Relaxed crystal structures

K2GaAlO4 (C2), relaxed in r2SCAN:
{"group": "C2", "cell": {"a": 7.569, "b": 9.126, "c": 5.067, "beta": 125.3}, "sites": [["K", "2a", 0, 0.345, 0], ["K", "2b", 0, 0.6402, 0.5], ["Al", "2a", 0, -0.024, 0], ["Ga", "2b", 0, 0.0069, 0.5], ["O", "4c", 0.1574, 0.0853, 0.9127], ["O", "4c", 0.156, 0.8932, 0.3876]]}

Rb2AlO(BO3) (P-6), relaxed in r2SCAN:
{"group": "P-6", "cell": {"a": 9.865, "c": 5.225}, "sites": [["Rb", "1b", 0, 0, 0.5], ["Rb", "1d", "1/3", "2/3", 0.5], ["Rb", "3j", 0.5533, -0.011, 0], ["Rb", "1f", "2/3", "1/3", 0.5], ["Al", "3j", 0.1531, 0.9444, 0], ["B", "3k", 0.3154, 0.9519, 0.5], ["O", "3j", 0.1854, 0.1348, 0], ["O", "6l", 0.2304, 0.9005, 0.2713], ["O", "3k", 0.4719, 0.0269, 0.5]]}

Rb5NaAl3O3(BO3)3 (P-6), relaxed in r2SCAN:
{"group": "P-6", "cell": {"a": 9.619, "c": 5.198}, "sites": [["Rb", "1b", 0, 0, 0.5], ["Rb", "1d", "1/3", "2/3", 0.5], ["Rb", "3j", 0.5639, 0.0249, 0], ["Na", "1f", "2/3", "1/3", 0.5], ["Al", "3j", 0.1585, 0.9439, 0], ["B", "3k", 0.3249, 0.973, 0.5], ["O", "3j", 0.1881, 0.138, 0], ["O", "6l", 0.2415, 0.9014, 0.2714], ["O", "3k", 0.4791, 0.0866, 0.5]]}

Rb5NaAl3O3(BO3)3 (P1), relaxed in r2SCAN:
{"group": "P1", "cell": {"a": 9.332, "b": 9.105, "c": 5.155, "alpha": 106.32, "beta": 76.87, "gamma": 114.16}, "sites": [["Rb", "1a", 0, 0, 0.5], ["Rb", "1a", 0.2934, 0.5728, 0.638], ["Rb", "1a", 0.5669, -0.0167, 0.7508], ["Rb", "1a", 0.9615, 0.5936, 0.2784], ["Rb", "1a", 0.4974, 0.3549, -0.096], ["Na", "1a", 0.6913, 0.2514, 0.317], ["Al", "1a", 0.1511, 0.9134, 0.8882], ["Al", "1a", 0.0069, 0.1983, 0.09], ["Al", "1a", 0.7728, 0.8176, 0.0285], ["B", "1a", 0.3195, 0.9369, 0.3291], ["B", "1a", -0.067, 0.3161, 0.6834], ["B", "1a", 0.6503, 0.6436, 0.5111], ["O", "1a", 0.1574, 0.1173, 0.9937], ["O", "1a", 0.8236, 0.0331, 0.0835], ["O", "1a", 0.9508, 0.7843, 0.9036], ["O", "1a", 0.2421, 0.861, 0.093], ["O", "1a", 0.2379, 0.8614, 0.5523], ["O", "1a", 0.0126, 0.3279, 0.4172], ["O", "1a", 0.0299, 0.3239, 0.865], ["O", "1a", 0.6982, 0.7596, 0.3476], ["O", "1a", 0.6332, 0.7085, 0.7949], ["O", "1a", 0.4547, 0.0642, 0.3402], ["O", "1a", 0.7828, 0.3002, 0.7545], ["O", "1a", 0.6155, 0.4832, 0.412]]}

NaHg2AlO4 (P42/mcm), relaxed in r2SCAN:
{"group": "P4_2/mcm", "cell": {"a": 4.973, "c": 11.791}, "sites": [["Al", "2b", 0, 0, 0.25], ["Na", "2d", 0.5, 0.5, 0.25], ["Hg", "4i", 0.2125, 0.2125, 0], ["O", "8o", 0.2092, 0.2092, 0.166]]}

NaHg2AlO4 (P2/c), relaxed in r2SCAN:
{"group": "P2/c", "cell": {"a": 5.038, "b": 4.997, "c": 10.692, "beta": 110.05}, "sites": [["Al", "2e", 0, 0.1856, 0.25], ["Na", "2f", 0.5, 0.6904, 0.25], ["Hg", "4g", 0.216, 0.2148, 0.0013], ["O", "4g", 0.1369, 0.3954, 0.153], ["O", "4g", 0.7184, 0.981, 0.1497]]}

AgHg2AlO4 (P2/c), relaxed in PBEsol:
{"group": "P2/c", "cell": {"a": 5.199, "b": 4.826, "c": 10.62, "beta": 111.75}, "sites": [["Al", "2e", 0, 0.2114, 0.25], ["Ag", "2f", 0.5, 0.7453, 0.25], ["Hg", "4g", 0.2196, 0.2121, 0.0088], ["O", "4g", 0.142, 0.4234, 0.1549], ["O", "4g", 0.7227, 1.0051, 0.1407]]}

KHg2AlO4 (P2/c), relaxed in r2SCAN:
{"group": "P2/c", "cell": {"a": 5.696, "b": 5.253, "c": 10.406, "beta": 111.24}, "sites": [["Al", "2e", 0, 0.1968, 0.25], ["K", "2f", 0.5, 0.7072, 0.25], ["Hg", "4g", 0.1895, 0.2073, -0.001], ["O", "4g", 0.121, 0.3929, 0.1499], ["O", "4g", 0.7479, 0.0046, 0.1438]]}

LiHg2AlO4 (P2/c), relaxed in PBEsol:
{"group": "P2/c", "cell": {"a": 4.68, "b": 4.656, "c": 10.829, "beta": 107.27}, "sites": [["Al", "2e", 0, 0.1743, 0.25], ["Li", "2f", 0.5, 0.6775, 0.25], ["Hg", "4g", 0.2316, 0.2314, 0.0003], ["O", "4g", 0.1601, 0.4077, 0.1577], ["O", "4g", 0.702, 0.9511, 0.1568]]}

LiHg2AlO4 (P2/c), relaxed in r2SCAN:
{"group": "P2/c", "cell": {"a": 4.672, "b": 4.647, "c": 10.896, "beta": 106.76}, "sites": [["Al", "2e", 0, 0.1728, 0.25], ["Li", "2f", 0.5, 0.6767, 0.25], ["Hg", "4g", 0.233, 0.2329, 0.0004], ["O", "4g", 0.1621, 0.4048, 0.1586], ["O", "4g", 0.7055, 0.9501, 0.1574]]}

LiHg2AlO4 (P2/c), relaxed in r2SCAN:
{"group": "P2/n", "cell": {"a": 4.662, "b": 4.635, "c": 10.899, "beta": 105.88}, "sites": [["Al", "2f", 0.75, 0.916, 0.25], ["Li", "2e", 0.25, 0.4225, 0.25], ["Hg", "2a", 0, 0, 0], ["Hg", "2b", 0.5, 0.5, 0], ["O", "4g", 0.9138, 0.1494, 0.159], ["O", "4g", 0.4573, 0.6954, 0.158]]}

LiHg2AlO4 (Pma2), relaxed in r2SCAN:
{"group": "Pma2", "cell": {"a": 20.89, "b": 4.566, "c": 4.759}, "sites": [["Al", "4d", 0.046, 0.2496, 0], ["Li", "4d", 0.0463, 0.7474, 0.4965], ["Hg", "4d", 0.1703, 0.661, 0.921], ["Hg", "4d", 0.1706, 0.1798, 0.4096], ["O", "2a", 0, 0, 0.7983], ["O", "2b", 0, 0.5, 0.2022], ["O", "4d", 0.0921, 0.4639, 0.7606], ["O", "4d", 0.0908, 0.0222, 0.2315], ["O", "2c", 0.25, 0.8471, 0.0763], ["O", "2c", 0.25, 0.3369, 0.5906]]}

LiHg2AlO4 (Pc), relaxed in r2SCAN:
{"group": "Pa", "cell": {"a": 20.761, "b": 4.542, "c": 4.734, "beta": 96.77}, "sites": [["Al", "2a", 0.046, 0.1074, 0], ["Al", "2a", 0.9518, 0.6082, -0.0494], ["Li", "2a", 0.0461, 0.6075, 0.4936], ["Li", "2a", 0.9524, 0.1153, 0.4501], ["Hg", "2a", 0.1678, 0.5693, 0.93], ["Hg", "2a", 0.8231, 0.2531, 0.8594], ["Hg", "2a", 0.1743, 0.0886, 0.4307], ["Hg", "2a", 0.8293, 0.7455, 0.3508], ["O", "2a", -0.0009, -0.1431, 0.773], ["O", "2a", -0.0006, 0.3602, 0.1779], ["O", "2a", 0.092, 0.3173, 0.7781], ["O", "2a", 0.9036, 0.3897, 0.6916], ["O", "2a", 0.0929, -0.1159, 0.2577], ["O", "2a", 0.9071, 0.8407, 0.1568], ["O", "2a", 0.2431, 0.8381, 0.0493], ["O", "2a", 0.2549, 0.3129, 0.5798]]}
